Relaxed surfaces of CoFe3 (P4/mmm)

Miller indices refer to the conventional cell with roughly a = 2.8 Å, c = 5.7 Å. A slab's termination, or an adsorbate's site, needn't be the most stable one. Unless it was free, the lattice is the bulk crystal's, which may come from another functional.

A (110) slab (5 Co and 15 Fe atoms, net moment 50.6 μB), relaxed in r2SCAN:
20
Lattice="4.0076 0 0 0 5.7306 0 0 0 22.1551" pbc="T T F"
Fe 0 2.865 7.031
Fe 2.004 1.385 7.079
Fe 2.004 4.346 7.079
Co 0 0 7.153
Co 2.004 0 9.08
Fe 0 1.416 9.071
Fe 2.004 2.865 9.053
Fe 0 4.315 9.071
Co 0 0 11.078
Fe 2.004 1.411 11.078
Fe 0 2.865 11.078
Fe 2.004 4.319 11.078
Co 2.004 0 13.075
Fe 0 1.416 13.084
Fe 2.004 2.865 13.102
Fe 0 4.315 13.084
Co 0 0 15.002
Fe 2.004 1.385 15.076
Fe 0 2.865 15.124
Fe 2.004 4.346 15.076

A (110) slab with N added as an adsorbate (10 Co, 30 Fe and 1 N atoms, net moment 101.4 μB), relaxed in r2SCAN with the first 24 atoms held:
41
Lattice="4.0076 5.7306 0 -4.0076 5.7306 0 0 0 22.1551" pbc="T T F"
Fe 0 2.865 5.781
Fe -2.004 4.346 5.829
Fe 2.004 4.346 5.829
Fe -2.004 7.115 5.829
Fe 2.004 7.115 5.829
Fe 0 8.596 5.781
Co 0 0 5.903
Co 0 5.731 5.903
Fe 0 1.416 7.821
Fe -2.004 2.865 7.803
Fe 2.004 2.865 7.803
Fe 0 4.315 7.821
Co -2.004 5.731 7.83
Co 2.004 5.731 7.83
Fe 0 7.146 7.821
Fe 0 10.045 7.821
Co 0 0 9.828
Fe 0 2.865 9.828
Fe -2.004 4.319 9.828
Fe 2.004 4.319 9.828
Co 0 5.731 9.828
Fe -2.004 7.142 9.828
Fe 2.004 7.142 9.828
Fe 0 8.596 9.828
Fe 0.003 1.415 11.832
Fe 0.003 4.315 11.832
Co -2.004 5.7 11.811
Co 2.004 5.761 11.811
Fe -0.003 7.146 11.832
Fe -0.003 10.046 11.832
Fe -2.004 2.865 11.854
Fe 2.003 2.865 11.921
Co 0 0 13.735
Co 0 5.731 13.735
Fe 0.084 2.865 13.89
Fe -2.004 4.256 13.854
Fe 2.003 4.617 13.877
Fe -2.004 6.844 13.877
Fe 2.003 7.205 13.854
Fe -0.084 8.596 13.89
N 2.003 2.865 14.342

A (110) slab (10 Co and 30 Fe atoms, net moment 101.5 μB), relaxed in r2SCAN with the first 24 atoms held:
40
Lattice="4.0076 5.7306 0 -4.0076 5.7306 0 0 0 22.1551" pbc="T T F"
Fe 0 2.865 5.781
Fe -2.004 4.346 5.829
Fe 2.004 4.346 5.829
Fe -2.004 7.115 5.829
Fe 2.004 7.115 5.829
Fe 0 8.596 5.781
Co 0 0 5.903
Co 0 5.731 5.903
Fe 0 1.416 7.821
Fe -2.004 2.865 7.803
Fe 2.004 2.865 7.803
Fe 0 4.315 7.821
Co -2.004 5.731 7.83
Co 2.004 5.731 7.83
Fe 0 7.146 7.821
Fe 0 10.045 7.821
Co 0 0 9.828
Fe 0 2.865 9.828
Fe -2.004 4.319 9.828
Fe 2.004 4.319 9.828
Co 0 5.731 9.828
Fe -2.004 7.142 9.828
Fe 2.004 7.142 9.828
Fe 0 8.596 9.828
Fe 0 1.414 11.835
Fe 2.004 2.865 11.846
Fe 0 4.317 11.835
Co -2.004 5.73 11.825
Co 2.004 5.731 11.825
Fe 0 7.144 11.835
Fe 0 10.048 11.835
Fe -2.004 2.865 11.852
Co 0 0 13.754
Fe -2.004 4.341 13.827
Fe 2.004 4.347 13.826
Co 0 5.731 13.754
Fe -2.004 7.114 13.826
Fe 2.004 7.12 13.827
Fe 0.006 2.865 13.864
Fe -0.006 8.596 13.864
